Relaxed surfaces of Cu3AsSe4 (I-42m)

Miller indices refer to the conventional cell with roughly a = 5.6 Å, c = 11.1 Å. A slab's termination, or an adsorbate's site, needn't be the most stable one. Unless it was free, the lattice is the bulk crystal's, which may come from another functional.

A (102) slab (4 As, 12 Cu and 16 Se atoms), relaxed in RPBE:
32
Lattice="5.7061 0 0 0 16.07 0 0 0 20.2671" pbc="T T F"
Se 4.293 2.116 7.024
As 0.201 3.946 7.017
Se 4.362 5.84 7.067
Se 4.45 14.121 7.093
Se 4.215 9.937 7.172
Cu 5.42 0.116 7.617
Cu 5.361 7.889 7.661
Cu 5.27 12.034 7.667
Cu 2.914 5.859 9.012
Cu 3.051 14.009 9.02
Cu 2.961 2.041 9.079
Se 1.441 12.128 9.108
Se 1.605 16.029 9.052
Se 1.428 3.954 9.199
Se 1.497 7.848 9.154
As 2.884 9.97 9.187
Se 4.35 2.074 11.113
Se 4.281 5.968 11.068
As 0.031 16.022 11.081
Cu 0.108 7.881 11.188
Se 4.458 9.963 11.215
Cu 0.198 11.983 11.247
Se 4.294 13.864 11.159
Cu 0.061 4.064 11.255
Cu 2.508 2.034 12.606
Cu 2.417 13.958 12.6
Cu 2.567 9.806 12.65
Se 1.362 16.055 13.095
Se 1.509 4.083 13.2
As 3.054 5.976 13.25
Se 1.44 7.807 13.243
Se 1.597 11.871 13.174

A (102) slab with H added as an adsorbate (4 As, 12 Cu, 1 H and 16 Se atoms), relaxed in RPBE with the first 16 atoms held:
33
Lattice="5.7061 0 0 0 16.07 0 0 0 20.2671" pbc="T T F"
Se 4.293 2.116 5.774
As 0.201 3.946 5.767
Se 4.362 5.84 5.817
Se 4.45 14.121 5.843
Se 4.215 9.937 5.922
Cu 5.42 0.116 6.367
Cu 5.361 7.889 6.411
Cu 5.27 12.034 6.417
Cu 2.961 2.041 7.829
Cu 2.914 5.859 7.762
Cu 3.051 14.009 7.77
Se 1.605 16.029 7.802
Se 1.428 3.954 7.949
Se 1.497 7.848 7.904
As 2.884 9.97 7.937
Se 1.441 12.128 7.858
Se 4.263 5.975 9.829
Se 4.322 2.07 9.874
Cu 0.148 11.971 9.933
Se 4.337 13.914 9.895
As 0.028 16.041 9.857
Cu 0.039 4.067 10.002
Cu 0.119 7.876 9.95
Se 4.422 9.955 9.958
Cu 2.497 2.001 11.38
Cu 2.576 9.673 11.41
Cu 2.514 14.149 11.362
Se 1.265 0.011 11.939
Se 1.488 4.061 11.948
Se 1.688 11.913 11.855
As 3.018 5.96 12.011
Se 1.37 7.775 12.054
H 0.701 11.984 12.969

A (102) slab with H added as an adsorbate (4 As, 12 Cu, 1 H and 16 Se atoms), relaxed in RPBE with the first 16 atoms held:
33
Lattice="5.7061 0 0 0 16.07 0 0 0 20.2671" pbc="T T F"
Se 4.293 2.116 5.774
As 0.201 3.946 5.767
Se 4.362 5.84 5.817
Se 4.45 14.121 5.843
Se 4.215 9.937 5.922
Cu 5.42 0.116 6.367
Cu 5.361 7.889 6.411
Cu 5.27 12.034 6.417
Cu 2.961 2.041 7.829
Cu 2.914 5.859 7.762
Cu 3.051 14.009 7.77
Se 1.605 16.029 7.802
Se 1.428 3.954 7.949
Se 1.497 7.848 7.904
As 2.884 9.97 7.937
Se 1.441 12.128 7.858
Se 4.377 2.058 9.849
Se 4.29 5.889 9.849
Cu 5.678 7.899 9.832
As 0.026 16.013 9.843
Se 4.49 10.037 9.943
Se 4.284 13.896 9.916
Cu 0.141 4.006 10.049
Cu 0.252 12.056 10.027
Cu 2.538 1.971 11.335
Cu 2.41 13.994 11.364
Cu 2.665 10.113 11.452
Se 1.71 7.888 11.716
Se 1.306 0.001 11.884
Se 1.582 4.032 12.025
As 3.229 5.785 12.056
Se 1.462 11.978 12.083
H 1.097 7.789 13.072

A (102) slab with O2H added as an adsorbate (4 As, 12 Cu, 1 H, 2 O and 16 Se atoms), relaxed in RPBE with the first 16 atoms held:
35
Lattice="5.7061 0 0 0 16.07 0 0 0 20.2671" pbc="T T F"
Se 4.293 2.116 5.774
As 0.201 3.946 5.767
Se 4.362 5.84 5.817
Se 4.45 14.121 5.843
Se 4.215 9.937 5.922
Cu 5.42 0.116 6.367
Cu 5.361 7.889 6.411
Cu 5.27 12.034 6.417
Cu 2.961 2.041 7.829
Cu 2.914 5.859 7.762
Cu 3.051 14.009 7.77
Se 1.605 16.029 7.802
Se 1.428 3.954 7.949
Se 1.497 7.848 7.904
As 2.884 9.97 7.937
Se 1.441 12.128 7.858
Se 4.377 2.039 9.848
Se 4.352 5.93 9.817
As 0.03 15.995 9.834
Se 4.459 9.987 9.948
Se 4.28 13.864 9.913
Cu 0.138 7.918 9.955
Cu 0.205 12.001 9.999
Cu 0.125 4.004 10.051
Cu 2.543 1.942 11.331
Cu 2.585 9.875 11.402
Cu 2.412 13.959 11.361
As 2.824 5.92 11.784
Se 1.318 16.035 11.876
Se 1.444 7.912 12.048
Se 1.546 11.892 11.964
Se 1.499 3.926 12.063
O 3.8 5.761 13.373
H 5.218 7.042 13.518
O 4.284 7.057 13.835

A (102) slab with O2H added as an adsorbate (4 As, 12 Cu, 1 H, 2 O and 16 Se atoms), relaxed in RPBE with the first 16 atoms held:
35
Lattice="5.7061 0 0 0 16.07 0 0 0 20.2671" pbc="T T F"
Se 4.293 2.116 5.774
As 0.201 3.946 5.767
Se 4.362 5.84 5.817
Se 4.45 14.121 5.843
Se 4.215 9.937 5.922
Cu 5.42 0.116 6.367
Cu 5.361 7.889 6.411
Cu 5.27 12.034 6.417
Cu 2.961 2.041 7.829
Cu 2.914 5.859 7.762
Cu 3.051 14.009 7.77
Se 1.605 16.029 7.802
Se 1.428 3.954 7.949
Se 1.497 7.848 7.904
As 2.884 9.97 7.937
Se 1.441 12.128 7.858
Se 4.361 5.939 9.815
As 0.032 15.995 9.833
Se 4.372 2.036 9.851
Se 4.456 9.989 9.946
Se 4.282 13.865 9.914
Cu 0.156 7.935 9.975
Cu 0.204 12.001 9.999
Cu 0.121 3.99 10.051
Cu 2.537 1.962 11.339
Cu 2.577 9.841 11.392
Cu 2.411 13.952 11.36
As 2.821 5.965 11.731
Se 1.33 16.036 11.875
Se 1.556 11.879 11.955
Se 1.498 3.947 12.063
Se 1.416 7.918 12.083
O 4.088 5.957 13.106
O 3.405 5.99 14.406
H 3.382 5.035 14.62

A (102) slab with O2H added as an adsorbate (4 As, 12 Cu, 1 H, 2 O and 16 Se atoms), relaxed in RPBE with the first 16 atoms held:
35
Lattice="5.7061 0 0 0 16.07 0 0 0 20.2671" pbc="T T F"
Se 4.293 2.116 5.774
As 0.201 3.946 5.767
Se 4.362 5.84 5.817
Se 4.45 14.121 5.843
Se 4.215 9.937 5.922
Cu 5.42 0.116 6.367
Cu 5.361 7.889 6.411
Cu 5.27 12.034 6.417
Cu 2.961 2.041 7.829
Cu 2.914 5.859 7.762
Cu 3.051 14.009 7.77
Se 1.605 16.029 7.802
Se 1.428 3.954 7.949
Se 1.497 7.848 7.904
As 2.884 9.97 7.937
Se 1.441 12.128 7.858
Se 4.271 5.975 9.827
Se 4.329 2.066 9.874
Cu 0.172 11.97 9.936
Se 4.331 13.898 9.89
As 0.031 16.035 9.858
Cu 0.046 4.065 10.004
Cu 0.125 7.878 9.953
Se 4.417 9.968 9.954
Cu 2.498 1.993 11.374
Cu 2.581 9.734 11.434
Cu 2.499 14.081 11.367
Se 1.66 11.901 11.828
Se 1.502 4.059 11.944
Se 1.284 16.061 11.924
As 3.042 5.953 12.013
Se 1.409 7.781 12.044
O 0.539 12.072 13.425
O 5.403 10.909 13.609
H 0.266 10.344 14.17

A (110) slab (3 As, 9 Cu and 12 Se atoms), relaxed in r2SCAN with the first 8 atoms held:
24
Lattice="6.7804 0 0 -2.2095 6.4104 0 0 0 24.0122" pbc="T T F"
Cu 0 0 11.007
Se -0.035 2.404 11.007
As 2.285 3.205 11.007
Se 2.287 5.66 11.007
Se -1.05 5.584 12.944
Cu 3.39 0 12.975
Se 3.445 2.378 13.006
Cu -1.105 3.205 12.975
Se -0.043 2.333 7.007
Se 2.351 5.691 7.007
As -2.089 6.324 6.963
Cu 1.958 3.438 7.588
Se 3.496 2.342 9.028
Cu -1.054 3.201 8.968
Cu 1.201 6.363 8.968
Se -1.083 5.607 9.079
As 6.765 0.011 14.921
Se 0.106 2.474 14.908
Se 2.267 5.504 14.908
Cu 2.461 3.08 15.155
Cu 3.096 0.328 16.289
Cu 5.27 3.376 16.289
Se -1.107 5.624 16.827
Se 3.411 2.402 17.179

A (102) slab (6 As, 18 Cu and 24 Se atoms), relaxed in r2SCAN:
48
Lattice="5.5672 0 0 0 15.6807 0 0 0 24.033" pbc="T T F"
Se 4.175 2.055 7.046
As 0.212 3.837 7.002
Se 4.228 5.677 7.049
Se 4.352 13.741 6.961
Se 4.068 9.674 7.199
Cu 5.232 0.07 7.604
Cu 5.169 7.67 7.741
Cu 5.113 11.726 7.704
Cu 3.013 13.689 8.87
Cu 2.849 1.967 9.036
Cu 2.885 5.702 8.992
Se 1.443 11.84 9.043
Se 1.53 15.611 9.002
Se 1.45 7.625 9.123
Se 1.388 3.856 9.16
As 2.753 9.717 9.15
Se 4.189 1.914 11.044
Se 4.206 5.801 11.002
Cu 0.028 7.773 11.043
Cu 0.068 11.728 10.989
Se 4.156 13.62 11
As 0.054 15.597 11.008
Cu 5.548 3.854 11.073
Se 4.258 9.766 11.128
Se 1.475 11.647 12.905
Cu 2.765 1.878 12.96
Se 1.406 3.819 12.989
As 2.838 5.816 13.025
Se 1.373 7.793 13.033
Cu 2.851 9.685 13.044
Cu 2.812 13.64 12.99
Se 1.422 15.613 13.031
Se 4.172 1.876 14.873
As 5.537 11.696 14.883
Se 4.234 13.788 14.91
Cu 0.101 0.03 15.041
Cu 0.066 3.766 14.997
Se 4.314 5.802 15.031
Se 4.227 9.573 14.99
Cu 0.23 7.724 15.163
Cu 2.33 9.687 16.329
Cu 2.385 13.743 16.292
Cu 2.449 5.663 16.429
Se 1.284 11.739 16.834
Se 1.444 0.055 16.984
As 2.996 1.896 17.031
Se 1.392 3.677 16.987
Se 1.569 7.672 17.072

A (112) slab (4 As, 12 Cu and 16 Se atoms), relaxed in r2SCAN with the first 16 atoms held:
32
Lattice="6.7804 0 0 0 7.8731 0 0 0 24.5823" pbc="T T F"
Se 1.05 1.937 10.275
Se 4.53 3.937 10.301
Se 1.05 5.936 10.275
Se 4.494 0 10.351
Cu 2.209 0 11.102
Cu 5.6 1.968 11.102
As 2.209 3.937 11.102
Cu 5.6 5.905 11.102
Se 2.244 0 13.506
Se 5.545 1.999 13.48
Se 5.545 5.874 13.48
Se 2.208 3.937 13.556
As 6.704 0 14.307
Cu 3.314 1.968 14.307
Cu 6.704 3.937 14.307
Cu 3.314 5.905 14.307
Se 6.75 0 7.129
Se 3.36 1.952 7.078
Se 3.36 5.921 7.078
Se 6.773 3.937 7.173
As 4.477 0 7.902
Cu 1.083 1.991 7.86
Cu 4.545 3.937 7.861
Cu 1.083 5.882 7.86
Se 3.321 2.025 16.733
Se 6.59 3.937 16.726
Se 3.321 5.849 16.733
Se 6.754 0 16.868
Cu 4.447 0 16.994
Cu 1.044 2.028 17.013
Cu 1.044 5.845 17.013
As 4.418 3.937 17.798

A (111) slab (6 As, 18 Cu and 24 Se atoms), relaxed in r2SCAN with the first 19 atoms held:
48
Lattice="7.8731 0 0 -3.9366 11.7221 0 0 0 24.8146" pbc="T T F"
Cu 0 6.522 10.329
As 3.937 6.522 10.329
Se 0 1.992 10.836
Se 3.937 2.013 10.778
Cu 1.968 3.261 11.256
Cu 5.905 3.261 11.256
Se -1.999 10.381 11.704
Se 1.999 10.381 11.704
Cu 0 0 12.183
As 3.937 0 12.183
Se 0 7.213 12.632
Se 3.937 7.192 12.69
Cu -1.968 8.461 13.11
Cu 1.968 8.461 13.11
Se 1.999 3.859 13.558
Se 5.874 3.859 13.558
As 0 5.2 14.037
Cu 3.937 5.2 14.037
Se 0 0.691 14.486
Se 3.937 3.11 6.847
Se 0 3.107 7.185
Cu 2.086 3.835 7.968
Cu 5.787 3.835 7.968
Se -1.961 11.633 8.02
Se 1.961 11.633 8.02
Cu 3.937 1.349 8.393
As 0 1.149 8.523
Se 0 8.452 9.007
Se 3.937 8.464 8.977
Cu -1.923 9.692 9.398
Cu 1.923 9.692 9.398
Se 1.921 5.19 9.839
Se 5.952 5.19 9.839
Se 3.937 0.807 14.533
Cu 1.934 2 15.08
Cu 5.939 2 15.08
Cu 0 10.34 15.308
Se -2.02 9.157 15.427
Se 2.02 9.157 15.427
As 3.937 10.59 16.085
Cu -2.011 6.998 16.269
Cu 2.011 6.998 16.269
Se 3.937 5.734 16.374
Se 0 5.841 16.447
Cu 0 3.57 17.164
Se 2.06 2.448 17.4
Se 5.814 2.448 17.4
As 3.937 3.86 17.975
